Relaxed crystal structures

TaV3 (Fm-3m), relaxed in r2SCAN:
{"group": "Fm-3m", "cell": {"a": 6.196}, "sites": [["V", "4a", 0, 0, 0], ["V", "8c", 0.25, 0.25, 0.25], ["Ta", "4b", 0.5, 0.5, 0.5]]}

TaV3 (Fm-3m), relaxed in PBEsol:
{"group": "Fm-3m", "cell": {"a": 6.099}, "sites": [["V", "4a", 0, 0, 0], ["V", "8c", 0.25, 0.25, 0.25], ["Ta", "4b", 0.5, 0.5, 0.5]]}

V3Zn (Pm-3n), relaxed in PBEsol:
{"group": "Pm-3n", "cell": {"a": 4.702}, "sites": [["V", "6c", 0.25, 0, 0.5], ["Zn", "2a", 0, 0, 0]]}
